Relaxed structures from a DFT study of Pb on Si's site at the coherent twin boundary on (111) in SiC (F-43m)

They can include metastable forms and reference structures, such as a clean host or a free molecule. Learned potentials proposed many of the starting structures, and made any amorphous part.

A guest at one site (C168PbSi167), relaxed in r2SCAN:
336
Lattice="9.2414 -5.3355 0 0 10.671 0 0 0 35.2273" pbc="T T T"
C 4.611 -2.662 1.858
C 7.699 -2.669 1.864
C 0 0 1.867
C 3.079 0.002 1.864
C 6.161 0 1.87
C 1.541 2.666 1.864
C 4.63 2.673 1.858
C 7.703 2.668 1.864
C 0 5.325 1.858
C 3.08 5.336 1.87
C 6.161 5.338 1.864
C 1.538 8.003 1.864
Si 6.148 -3.55 2.478
Si 1.54 -0.889 2.493
Si 4.617 -0.886 2.494
Si 7.7 -0.894 2.494
Si 0 1.778 2.493
Si 3.093 1.786 2.478
Si 6.165 1.781 2.494
Si 1.54 4.442 2.494
Si 4.624 4.449 2.494
Si 7.701 4.447 2.493
Si 0 7.1 2.478
Si 3.076 7.116 2.494
C 6.133 -3.541 4.351
C 1.537 -0.888 4.385
C 4.614 -0.883 4.384
C 7.699 -0.898 4.384
C 0 1.776 4.385
C 3.107 1.794 4.351
C 6.17 1.781 4.384
C 1.542 4.437 4.384
C 7.703 4.448 4.385
C 4.627 4.453 4.384
C 0 7.083 4.351
C 3.071 7.117 4.384
Si 7.663 -4.424 4.972
Si 3.075 -1.776 5.016
Si 6.149 -1.773 5.009
Si 1.577 0.911 4.972
Si 4.631 0.897 5.009
Si 7.702 0.877 5.009
Si 0 3.552 5.016
Si 3.091 3.562 5.009
Si 6.165 3.56 5.016
Si 1.539 6.212 5.009
Si 4.61 6.232 5.009
Si 0 8.849 4.972
C 7.488 -4.323 6.814
C 1.753 1.012 6.814
C 0 8.647 6.814
C 3.068 -1.771 6.908
C 6.129 -1.752 6.901
C 7.694 0.848 6.901
C 4.659 0.904 6.901
C 0 3.543 6.908
C 3.112 3.584 6.901
C 6.173 3.564 6.908
C 1.547 6.184 6.901
C 4.581 6.239 6.901
Si 4.607 -2.66 7.539
Si 7.657 -2.629 7.533
Pb 0 0 7.546
Si 3.136 0.019 7.533
Si 6.161 0 7.538
Si 7.689 2.611 7.533
Si 1.584 2.707 7.533
Si 4.634 2.676 7.539
Si 0 5.32 7.539
Si 3.08 5.336 7.538
Si 6.105 5.354 7.533
Si 1.552 7.946 7.533
C 4.617 -2.665 9.436
C 7.697 -2.672 9.435
C 3.079 0.006 9.435
C 6.161 0 9.438
C 1.544 2.664 9.435
C 4.624 2.67 9.436
C 7.707 2.667 9.435
C 0 5.331 9.436
C 3.08 5.336 9.438
C 6.163 5.341 9.435
C 1.534 8.002 9.435
C 0 0 9.702
Si 7.678 -4.433 10.127
Si 3.076 -1.776 10.062
Si 6.157 -1.778 10.067
Si 1.563 0.903 10.127
Si 4.623 0.893 10.067
Si 7.703 0.886 10.067
Si 0 3.553 10.062
Si 3.084 3.558 10.067
Si 6.165 3.56 10.062
Si 1.538 6.221 10.067
Si 4.618 6.228 10.067
Si 0 8.866 10.127
C 7.683 -4.435 11.999
C 3.077 -1.776 11.953
C 6.157 -1.778 11.957
C 1.559 0.9 11.999
C 4.623 0.893 11.957
C 7.703 0.886 11.957
C 0 3.554 11.953
C 3.084 3.558 11.957
C 6.164 3.559 11.953
C 1.539 6.222 11.957
C 4.619 6.228 11.957
C 0 8.871 11.999
Si 6.149 -3.55 12.605
Si 1.543 -0.89 12.601
Si 4.619 -0.886 12.584
Si 7.7 -0.892 12.584
Si 0 1.782 12.601
Si 3.093 1.786 12.605
Si 6.164 1.78 12.584
Si 1.541 4.444 12.584
Si 4.623 4.449 12.584
Si 7.699 4.445 12.601
Si 0 7.1 12.605
Si 3.077 7.115 12.584
C 6.154 -3.552 14.486
C 1.542 -0.89 14.483
C 4.619 -0.887 14.472
C 7.701 -0.891 14.472
C 0 1.781 14.483
C 3.088 1.783 14.486
C 6.163 1.78 14.472
C 1.541 4.445 14.472
C 4.623 4.448 14.472
C 7.7 4.446 14.483
C 0 7.106 14.486
C 3.079 7.115 14.472
Si 4.616 -2.664 15.106
Si 7.699 -2.667 15.106
Si 0 0.001 15.107
Si 3.082 0.002 15.106
Si 6.161 0.001 15.099
Si 1.543 2.669 15.106
Si 4.626 2.671 15.106
Si 7.702 2.666 15.106
Si 0 5.33 15.106
Si 3.081 5.336 15.099
Si 6.159 5.338 15.106
Si 1.54 8.001 15.106
C 4.618 -2.665 16.991
C 7.701 -2.667 16.991
C 0 0.001 16.991
C 3.082 0.001 16.991
C 6.161 0.001 16.986
C 1.541 2.669 16.991
C 4.624 2.67 16.991
C 7.701 2.667 16.991
C 0 5.333 16.991
C 3.081 5.336 16.986
C 6.16 5.337 16.991
C 1.541 8.003 16.991
Si 7.701 -4.445 17.617
Si 3.08 -1.777 17.618
Si 6.16 -1.777 17.616
Si 1.541 0.89 17.617
Si 4.622 0.891 17.616
Si 7.702 0.889 17.616
Si 0 3.556 17.618
Si 3.082 3.558 17.616
Si 6.162 3.558 17.618
Si 1.54 6.224 17.616
Si 4.62 6.226 17.616
Si 0 8.893 17.617
C 7.701 -4.445 19.502
C 3.08 -1.777 19.503
C 6.161 -1.777 19.501
C 1.541 0.89 19.502
C 4.622 0.89 19.501
C 7.701 0.889 19.501
C 0 3.557 19.503
C 3.081 3.558 19.501
C 6.162 3.558 19.503
C 1.541 6.225 19.501
C 4.62 6.226 19.501
C 0 8.893 19.502
Si 6.161 -3.556 20.128
Si 1.54 -0.888 20.129
Si 4.621 -0.888 20.128
Si 7.701 -0.889 20.128
Si 0 1.779 20.129
Si 3.081 1.78 20.128
Si 6.162 1.779 20.128
Si 1.541 4.447 20.128
Si 4.621 4.447 20.128
Si 7.702 4.447 20.129
Si 0 7.114 20.128
Si 3.08 7.115 20.128
C 6.161 -3.556 22.013
C 1.54 -0.888 22.014
C 4.621 -0.888 22.014
C 7.701 -0.889 22.014
C 0 1.779 22.014
C 3.081 1.779 22.013
C 6.161 1.779 22.014
C 1.541 4.447 22.014
C 4.621 4.447 22.014
C 7.702 4.447 22.014
C 0 7.115 22.013
C 3.081 7.115 22.014
Si 4.621 -2.667 22.64
Si 7.701 -2.667 22.64
Si 0 0.001 22.64
Si 3.081 0.001 22.64
Si 6.161 0.001 22.64
Si 1.541 2.669 22.64
Si 4.621 2.669 22.64
Si 7.702 2.669 22.64
Si 0 5.336 22.64
Si 3.081 5.336 22.64
Si 6.161 5.336 22.64
Si 1.54 8.004 22.64
C 4.621 -2.667 24.524
C 7.701 -2.667 24.524
C 0 0.001 24.525
C 3.081 0.001 24.524
C 6.161 0.001 24.524
C 1.54 2.669 24.524
C 4.621 2.669 24.524
C 7.701 2.669 24.524
C 0 5.336 24.524
C 3.081 5.336 24.524
C 6.161 5.336 24.524
C 1.54 8.004 24.524
Si 7.701 -4.445 25.156
Si 3.081 -1.778 25.156
Si 6.161 -1.778 25.156
Si 1.54 0.89 25.156
Si 4.621 0.89 25.156
Si 7.701 0.89 25.156
Si 0 3.558 25.156
Si 3.081 3.558 25.156
Si 6.161 3.558 25.156
Si 1.54 6.226 25.156
Si 4.621 6.226 25.156
Si 0 8.893 25.156
C 7.701 -4.445 27.046
C 3.08 -1.778 27.046
C 6.161 -1.778 27.046
C 1.54 0.89 27.046
C 4.621 0.89 27.046
C 7.701 0.89 27.046
C 0 3.558 27.046
C 3.081 3.558 27.046
C 6.161 3.558 27.046
C 1.54 6.225 27.046
C 4.621 6.226 27.046
C 0 8.893 27.046
Si 4.621 -2.667 27.671
Si 7.701 -2.667 27.671
Si 0 0.001 27.67
Si 3.081 0.001 27.671
Si 6.161 0.001 27.671
Si 1.54 2.669 27.671
Si 4.621 2.669 27.671
Si 7.701 2.668 27.671
Si 0 5.336 27.671
Si 3.08 5.336 27.671
Si 6.161 5.336 27.671
Si 1.54 8.004 27.671
C 4.621 -2.667 29.556
C 7.701 -2.667 29.556
C 0 0.001 29.554
C 3.08 0.001 29.556
C 6.161 0.001 29.555
C 1.54 2.668 29.556
C 4.621 2.668 29.556
C 7.701 2.668 29.556
C 0 5.336 29.556
C 3.08 5.336 29.555
C 6.161 5.336 29.556
C 1.54 8.004 29.556
Si 6.161 -3.556 30.183
Si 1.54 -0.888 30.182
Si 4.621 -0.889 30.182
Si 7.701 -0.889 30.182
Si 0 1.779 30.182
Si 3.08 1.779 30.183
Si 6.161 1.779 30.182
Si 1.54 4.447 30.182
Si 4.621 4.447 30.182
Si 7.701 4.447 30.182
Si 0 7.115 30.183
Si 3.08 7.115 30.182
C 6.161 -3.556 32.068
C 1.539 -0.888 32.066
C 4.62 -0.889 32.068
C 7.701 -0.889 32.068
C 0 1.778 32.066
C 3.08 1.779 32.068
C 6.161 1.779 32.068
C 1.54 4.447 32.068
C 4.62 4.447 32.068
C 7.701 4.447 32.066
C 0 7.114 32.068
C 3.08 7.114 32.068
Si 7.701 -4.446 32.694
Si 3.079 -1.777 32.692
Si 6.161 -1.778 32.695
Si 1.54 0.89 32.694
Si 4.621 0.89 32.695
Si 7.701 0.889 32.695
Si 0 3.556 32.692
Si 3.08 3.558 32.695
Si 6.162 3.558 32.692
Si 1.54 6.225 32.695
Si 4.62 6.225 32.695
Si 0 8.893 32.694
C 7.701 -4.446 34.579
C 3.078 -1.777 34.576
C 6.16 -1.778 34.581
C 1.54 0.889 34.579
C 4.621 0.89 34.581
C 7.701 0.889 34.581
C 0 3.555 34.576
C 3.081 3.558 34.581
C 6.163 3.559 34.576
C 1.54 6.224 34.581
C 4.62 6.226 34.581
C 0 8.893 34.579
Si 4.616 -2.665 35.203
Si 7.701 -2.668 35.205
Si 0 0 35.207
Si 3.08 0 35.205
Si 6.161 0 35.209
Si 1.54 2.668 35.205
Si 4.625 2.671 35.203
Si 7.701 2.668 35.205
Si 0 5.331 35.203
Si 3.08 5.336 35.209
Si 6.161 5.336 35.205
Si 1.54 8.004 35.205

A guest at one site (C168PbSi167), relaxed in r2SCAN:
336
Lattice="9.2414 -5.3355 0 0 10.671 0 0 0 35.2273" pbc="T T T"
C 4.619 -2.667 1.864
C 7.701 -2.668 1.867
C 0 0 1.868
C 3.08 0 1.868
C 6.16 0.001 1.864
C 1.54 2.668 1.868
C 4.62 2.668 1.867
C 7.702 2.668 1.864
C -0.001 5.335 1.864
C 3.08 5.335 1.864
C 6.161 5.336 1.864
C 1.54 8.004 1.867
Si 6.159 -3.556 2.49
Si 1.54 -0.888 2.496
Si 4.621 -0.889 2.492
Si 7.699 -0.888 2.49
Si 0.001 1.778 2.496
Si 3.079 1.778 2.496
Si 6.162 1.78 2.49
Si 1.54 4.447 2.492
Si 4.622 4.447 2.49
Si 7.701 4.446 2.492
Si 0 7.112 2.49
Si 3.08 7.112 2.49
C 6.157 -3.554 4.374
C 1.54 -0.889 4.384
C 4.62 -0.889 4.378
C 7.697 -0.887 4.374
C 0 1.778 4.384
C 3.08 1.778 4.384
C 6.165 1.781 4.374
C 1.54 4.446 4.378
C 4.625 4.448 4.374
C 7.701 4.446 4.378
C 0 7.109 4.374
C 3.08 7.109 4.374
Si 6.159 -1.778 5.007
Si 9.235 -1.774 4.999
Si 1.54 0.889 5.02
Si 4.628 0.892 4.999
Si 7.701 0.889 5.004
Si 9.24 3.549 4.999
Si 3.087 3.562 4.999
Si 6.162 3.558 5.007
Si 1.54 6.223 5.007
Si 4.621 6.225 5.004
Si 7.694 6.228 4.999
Si 3.081 8.885 4.999
C 6.161 -1.778 6.897
C 9.229 -1.767 6.877
C 1.54 0.889 6.926
C 4.637 0.894 6.877
C 7.701 0.889 6.89
C 9.238 3.541 6.877
C 3.093 3.569 6.877
C 6.161 3.557 6.897
C 1.54 6.225 6.897
C 4.621 6.225 6.89
C 7.685 6.229 6.877
C 3.084 8.876 6.877
Si 7.702 -2.668 7.524
Si 3.119 -0.022 7.494
Si 6.17 -0.001 7.529
Si 9.238 0.008 7.529
Si 1.54 2.712 7.494
Si 4.62 2.667 7.524
Si 7.696 2.661 7.529
Si 3.084 5.344 7.529
Si 6.152 5.335 7.529
Si 9.203 5.313 7.494
Si 1.54 8.005 7.524
Si 4.626 7.996 7.529
C 3.292 -0.122 9.343
C 1.541 2.911 9.343
C 9.031 5.214 9.343
C 7.711 -2.673 9.424
C 6.199 -0.01 9.427
C 9.231 0.038 9.427
C 7.674 2.64 9.427
C 4.611 2.662 9.424
C 6.123 5.326 9.427
C 3.091 5.373 9.427
C 1.541 8.015 9.424
C 4.648 7.976 9.427
Si 6.171 -1.784 10.054
Si 9.224 -1.725 10.051
Pb 1.541 0.889 10.085
Si 4.676 0.878 10.051
Si 7.701 0.889 10.061
Si 9.205 3.515 10.051
Si 3.099 3.61 10.051
Si 6.152 3.552 10.054
Si 1.541 6.236 10.054
Si 4.621 6.225 10.061
Si 7.647 6.214 10.051
Si 3.118 8.851 10.051
C 7.703 -4.446 11.949
C 3.08 -1.777 11.949
C 6.162 -1.779 11.947
C 4.619 0.89 11.949
C 0.001 3.556 11.949
C 3.081 3.556 11.949
C 6.16 3.557 11.947
C 1.541 6.226 11.947
C 0.002 8.894 11.949
C 7.702 0.889 11.953
C 4.621 6.225 11.953
C 1.541 0.889 12.234
Si 6.16 -3.556 12.583
Si 9.217 -3.543 12.643
Si 4.621 -0.889 12.58
Si 7.7 -0.889 12.583
Si 3.105 1.793 12.643
Si 6.162 1.78 12.583
Si 1.541 4.447 12.58
Si 4.623 4.447 12.583
Si 7.701 4.446 12.58
Si 0.001 7.113 12.583
Si 3.08 7.113 12.583
Si 1.541 9.754 12.643
C 6.16 -3.554 14.473
C 9.222 -3.545 14.516
C 4.62 -0.888 14.47
C 7.698 -0.889 14.473
C 3.101 1.791 14.516
C 6.163 1.782 14.473
C 1.541 4.445 14.47
C 4.624 4.447 14.473
C 7.703 4.447 14.47
C 0.002 7.112 14.473
C 3.079 7.112 14.473
C 1.541 9.759 14.516
Si 4.618 -2.667 15.1
Si 7.689 -2.66 15.122
Si 3.084 -0.001 15.116
Si 6.16 0.003 15.1
Si 1.541 2.672 15.116
Si 4.634 2.675 15.122
Si 7.704 2.668 15.1
Si -0.001 5.333 15.1
Si 3.082 5.333 15.1
Si 6.163 5.338 15.1
Si 9.239 5.334 15.116
Si 1.541 7.989 15.122
C 4.619 -2.667 16.989
C 7.693 -2.663 17.003
C 3.082 0 16.999
C 6.16 0.002 16.989
C 1.54 2.67 16.999
C 4.629 2.673 17.003
C 7.703 2.669 16.989
C 0 5.334 16.989
C 3.081 5.334 16.989
C 6.163 5.337 16.989
C 9.24 5.335 16.999
C 1.54 7.995 17.003
Si 7.7 -4.444 17.622
Si 6.156 -1.775 17.622
Si 9.239 -1.777 17.622
Si 1.54 0.89 17.622
Si 4.623 0.892 17.622
Si 7.701 0.89 17.616
Si 3.083 3.558 17.622
Si 6.166 3.56 17.622
Si 1.54 6.22 17.622
Si 4.621 6.225 17.616
Si 0.001 8.891 17.622
Si 3.08 8.891 17.622
C 7.7 -4.445 19.507
C 3.08 -1.779 19.507
C 6.158 -1.776 19.507
C 1.54 0.89 19.507
C 4.622 0.89 19.507
C 7.701 0.89 19.503
C -0.001 3.558 19.507
C 3.081 3.558 19.507
C 6.164 3.559 19.507
C 1.54 6.222 19.507
C 4.621 6.225 19.503
C 0 8.892 19.507
Si 6.16 -3.556 20.132
Si 1.54 -0.889 20.133
Si 4.619 -0.888 20.134
Si 7.7 -0.888 20.132
Si 0 1.779 20.133
Si 3.081 1.779 20.133
Si 6.162 1.78 20.132
Si 1.54 4.446 20.134
Si 4.622 4.448 20.132
Si 7.702 4.448 20.134
Si 0 7.113 20.132
Si 3.08 7.113 20.132
C 6.16 -3.556 22.017
C 1.54 -0.889 22.018
C 4.62 -0.888 22.019
C 7.7 -0.888 22.017
C 0 1.779 22.018
C 3.08 1.779 22.018
C 6.161 1.779 22.017
C 1.54 4.446 22.019
C 4.621 4.447 22.017
C 7.702 4.447 22.019
C 0 7.114 22.017
C 3.08 7.114 22.017
Si 4.62 -2.667 22.644
Si 7.7 -2.667 22.643
Si 0 0.001 22.644
Si 3.08 0.001 22.644
Si 6.16 0.001 22.644
Si 1.54 2.668 22.644
Si 4.621 2.669 22.643
Si 7.701 2.669 22.644
Si 0 5.336 22.644
Si 3.08 5.336 22.644
Si 6.161 5.337 22.644
Si 1.54 8.004 22.643
C 4.62 -2.667 24.528
C 7.7 -2.667 24.528
C 0 0.001 24.528
C 3.08 0.001 24.528
C 6.16 0.001 24.528
C 1.54 2.668 24.528
C 4.62 2.669 24.528
C 7.701 2.668 24.528
C -0.001 5.336 24.528
C 3.08 5.336 24.528
C 6.16 5.336 24.528
C 1.54 8.004 24.528
Si 7.701 -4.445 25.159
Si 3.08 -1.778 25.159
Si 6.16 -1.778 25.159
Si 1.54 0.89 25.16
Si 4.62 0.89 25.159
Si 7.701 0.89 25.159
Si -0.001 3.558 25.159
Si 3.08 3.558 25.159
Si 6.16 3.558 25.159
Si 1.54 6.225 25.159
Si 4.62 6.225 25.159
Si 0 8.893 25.159
C 7.7 -4.446 27.049
C 3.08 -1.778 27.049
C 6.16 -1.778 27.049
C 1.54 0.89 27.05
C 4.62 0.89 27.049
C 7.7 0.89 27.049
C -0.001 3.558 27.049
C 3.08 3.558 27.049
C 6.16 3.558 27.049
C 1.54 6.225 27.049
C 4.62 6.225 27.049
C -0.001 8.893 27.049
Si 4.62 -2.667 27.674
Si 7.7 -2.667 27.674
Si -0.001 0.001 27.674
Si 3.08 0.001 27.674
Si 6.16 0.001 27.674
Si 1.54 2.668 27.674
Si 4.62 2.668 27.674
Si 7.7 2.668 27.674
Si -0.001 5.336 27.674
Si 3.08 5.336 27.674
Si 6.16 5.336 27.674
Si 1.54 8.004 27.674
C 4.62 -2.667 29.559
C 7.7 -2.667 29.559
C -0.001 0 29.559
C 3.08 0 29.559
C 6.16 0 29.559
C 1.539 2.668 29.559
C 4.62 2.668 29.559
C 7.7 2.668 29.559
C -0.001 5.336 29.559
C 3.08 5.336 29.559
C 6.16 5.336 29.559
C 1.539 8.004 29.559
Si 6.16 -3.557 30.185
Si 1.539 -0.889 30.185
Si 4.62 -0.889 30.185
Si 7.7 -0.889 30.185
Si -0.001 1.779 30.185
Si 3.08 1.779 30.185
Si 6.16 1.779 30.185
Si 1.539 4.447 30.185
Si 4.62 4.447 30.185
Si 7.7 4.447 30.185
Si -0.001 7.115 30.185
Si 3.08 7.115 30.185
C 6.16 -3.557 32.07
C 1.539 -0.889 32.07
C 4.62 -0.889 32.07
C 7.701 -0.889 32.07
C -0.001 1.779 32.07
C 3.08 1.779 32.07
C 6.16 1.779 32.07
C 1.539 4.447 32.07
C 4.62 4.447 32.07
C 7.7 4.447 32.07
C -0.001 7.115 32.07
C 3.08 7.115 32.07
Si 7.701 -4.446 32.697
Si 3.08 -1.778 32.697
Si 6.16 -1.778 32.697
Si 1.54 0.89 32.697
Si 4.62 0.89 32.697
Si 7.7 0.89 32.696
Si -0.001 3.557 32.697
Si 3.08 3.557 32.697
Si 6.16 3.557 32.697
Si 1.54 6.225 32.697
Si 4.62 6.225 32.696
Si -0.001 8.893 32.697
C 7.701 -4.446 34.582
C 3.08 -1.778 34.582
C 6.161 -1.778 34.582
C 1.54 0.889 34.583
C 4.62 0.889 34.582
C 7.701 0.889 34.581
C 0 3.557 34.582
C 3.08 3.557 34.582
C 6.16 3.557 34.582
C 1.54 6.225 34.582
C 4.62 6.225 34.581
C 0 8.893 34.582
Si 4.62 -2.667 35.207
Si 7.701 -2.668 35.209
Si 0 0 35.209
Si 3.08 0 35.209
Si 6.16 0 35.207
Si 1.54 2.668 35.209
Si 4.62 2.668 35.209
Si 7.701 2.668 35.207
Si -0.001 5.335 35.207
Si 3.08 5.335 35.207
Si 6.161 5.336 35.207
Si 1.54 8.004 35.209
